Relaxed structures: P-6m2 WC(10-10) on P6/mmm NbAu2(11-20)

8 cells of WC(10-10) on 3 of NbAu2(11-20), with [1-21-3] along [1-100]; the film is strained by +1.7% and −1.4% in the plane and −0.1% along its normal. The learned potential PET-MAD placed the film on the substrate, for up to three pairs of terminations. DFT then relaxed up to 6 Å on each side of the interface, with the rest of the substrate held and the rest of the film rigid, and the same atoms of each slab alone.

The interface (30 Au, 40 C, 15 Nb and 40 W atoms), relaxed in r2SCAN+rVV10:
125
Lattice="0 8.0547 0 -8.2005 0 0 0 0 35.84" pbc="T T F"
Au -6.829 2.588 6.865
Au -4.096 2.588 6.865
Au -1.362 2.588 6.865
Au -6.835 5.468 6.869
Au -4.101 5.468 6.869
Au -1.368 5.468 6.869
Nb -8.199 0.003 7.198
Nb -5.465 0.003 7.198
Nb -2.732 0.003 7.198
Nb -5.47 4.029 9.23
Nb -2.737 4.029 9.23
Nb -0.003 4.029 9.23
Au -6.834 1.359 9.337
Au -4.1 1.359 9.337
Au -1.367 1.359 9.337
Au -6.836 6.697 9.339
Au -4.102 6.697 9.339
Au -1.369 6.697 9.339
Nb -5.467 0 11.637
Nb -2.733 0 11.637
Nb 0 0 11.637
Au -6.834 2.685 11.637
Au -4.1 2.685 11.637
Au -1.367 2.685 11.637
Au -6.834 5.37 11.637
Au -4.1 5.37 11.637
Au -1.367 5.37 11.637
Au -6.83 1.287 13.916
Nb -8.182 3.973 13.926
Nb -2.756 3.984 13.927
Au -1.367 6.742 13.889
Au -4.103 1.324 13.967
Au -1.37 1.365 13.96
Nb -5.476 3.939 13.985
Au -6.834 6.664 13.971
Au -4.098 6.682 13.977
Au -1.346 5.344 16.117
Nb -2.635 0.028 16.326
Nb -0.062 0.02 16.305
Au -6.911 2.544 16.267
Au -1.44 2.679 16.28
Au -6.863 5.291 16.266
Au -4.032 5.279 16.268
Au -4.226 2.516 16.39
Nb -5.466 7.805 16.393
C -1.313 7.45 18.092
C -7.436 1.329 18.163
C -3.352 1.314 18.216
C -1.299 3.383 18.299
C -7.43 5.394 18.325
C -3.367 5.403 18.32
C -5.404 7.418 18.344
C -5.367 3.344 18.387
W -5.399 1.37 19.026
W -1.308 1.37 18.959
W -7.45 3.38 18.982
W -3.342 3.384 19.003
W -5.392 5.396 19.012
W -1.296 5.408 18.965
W -7.44 7.417 18.998
W -3.357 7.415 19.011
C -0.28 0.36 20.646
C -4.378 0.359 20.691
C -6.438 2.37 20.671
C -2.33 2.369 20.66
C -4.371 4.382 20.678
C -0.277 4.382 20.66
C -6.421 6.389 20.69
C -2.316 6.397 20.663
W -6.43 0.356 21.511
W -2.325 0.356 21.502
W -4.376 2.369 21.513
W -0.28 2.368 21.499
W -6.428 4.38 21.51
W -2.322 4.385 21.507
W -4.377 6.391 21.516
W -0.277 6.396 21.503
C -7.451 1.362 23.18
C -3.35 1.362 23.18
C -5.4 3.375 23.18
C -1.3 3.375 23.18
C -7.451 5.389 23.18
C -3.35 5.389 23.18
C -5.4 7.403 23.18
C -1.3 7.403 23.18
W -5.403 1.362 24.02
W -1.303 1.362 24.02
W -7.454 3.376 24.02
W -3.353 3.376 24.02
W -5.403 5.389 24.02
W -1.303 5.389 24.02
W -7.454 7.403 24.02
W -3.353 7.403 24.02
C -4.379 0.355 25.688
C -0.279 0.355 25.688
C -6.429 2.368 25.688
C -2.329 2.368 25.688
C -4.379 4.382 25.688
C -0.279 4.382 25.688
C -6.429 6.396 25.688
C -2.329 6.396 25.688
W -6.428 0.355 26.544
W -2.328 0.355 26.544
W -4.378 2.369 26.544
W -0.278 2.369 26.544
W -6.428 4.382 26.544
W -2.328 4.382 26.544
W -4.378 6.396 26.544
W -0.278 6.396 26.544
C -7.454 1.36 28.248
C -3.354 1.36 28.248
C -5.404 3.374 28.248
C -1.304 3.374 28.248
C -7.454 5.388 28.248
C -3.354 5.388 28.248
C -5.404 7.401 28.248
C -1.304 7.401 28.248
W -5.403 1.361 28.974
W -1.303 1.361 28.974
W -7.453 3.374 28.974
W -3.353 3.374 28.974
W -5.403 5.388 28.974
W -1.303 5.388 28.974
W -7.453 7.402 28.974
W -3.353 7.402 28.974

The strained slab of P-6m2 WC(10-10) alone (40 C and 40 W atoms), relaxed in r2SCAN+rVV10:
80
Lattice="0 8.0547 0 -8.2005 0 0 0 0 24" pbc="T T F"
C -7.461 1.17 6.698
C -3.361 1.17 6.699
C -5.411 3.183 6.699
C -1.311 3.183 6.698
C -7.461 5.197 6.699
C -3.361 5.197 6.699
C -5.411 7.211 6.698
C -1.311 7.211 6.699
W -5.411 1.17 7.296
W -1.311 1.17 7.296
W -7.461 3.184 7.296
W -3.361 3.184 7.296
W -5.411 5.197 7.296
W -1.311 5.197 7.296
W -7.461 7.211 7.296
W -3.361 7.211 7.296
C -4.386 0.163 9.007
C -0.286 0.163 9.007
C -6.436 2.176 9.007
C -2.336 2.176 9.007
C -4.386 4.19 9.007
C -0.286 4.19 9.007
C -6.436 6.204 9.007
C -2.336 6.204 9.007
W -6.436 0.163 9.835
W -2.336 0.163 9.835
W -4.386 2.177 9.835
W -0.286 2.177 9.835
W -6.436 4.19 9.835
W -2.336 4.19 9.835
W -4.386 6.204 9.835
W -0.286 6.204 9.835
C -7.46 1.17 11.511
C -3.36 1.17 11.511
C -5.41 3.183 11.511
C -1.31 3.183 11.511
C -7.46 5.197 11.511
C -3.36 5.197 11.511
C -5.41 7.211 11.511
C -1.31 7.211 11.511
W -5.413 1.17 12.351
W -1.313 1.17 12.351
W -7.463 3.184 12.351
W -3.363 3.184 12.351
W -5.413 5.197 12.351
W -1.313 5.197 12.351
W -7.463 7.211 12.351
W -3.363 7.211 12.351
C -4.389 0.163 14.019
C -0.288 0.163 14.019
C -6.439 2.176 14.019
C -2.338 2.176 14.019
C -4.389 4.19 14.019
C -0.288 4.19 14.019
C -6.439 6.204 14.019
C -2.338 6.204 14.019
W -6.438 0.163 14.875
W -2.337 0.163 14.875
W -4.388 2.177 14.875
W -0.287 2.177 14.875
W -6.438 4.19 14.875
W -2.337 4.19 14.875
W -4.388 6.204 14.875
W -0.287 6.204 14.875
C -7.463 1.168 16.579
C -3.363 1.168 16.579
C -5.413 3.182 16.579
C -1.313 3.182 16.579
C -7.463 5.196 16.579
C -3.363 5.196 16.579
C -5.413 7.209 16.579
C -1.313 7.209 16.579
W -5.413 1.169 17.305
W -1.312 1.169 17.305
W -7.463 3.182 17.305
W -3.363 3.182 17.305
W -5.413 5.196 17.305
W -1.312 5.196 17.305
W -7.463 7.21 17.305
W -3.363 7.21 17.305
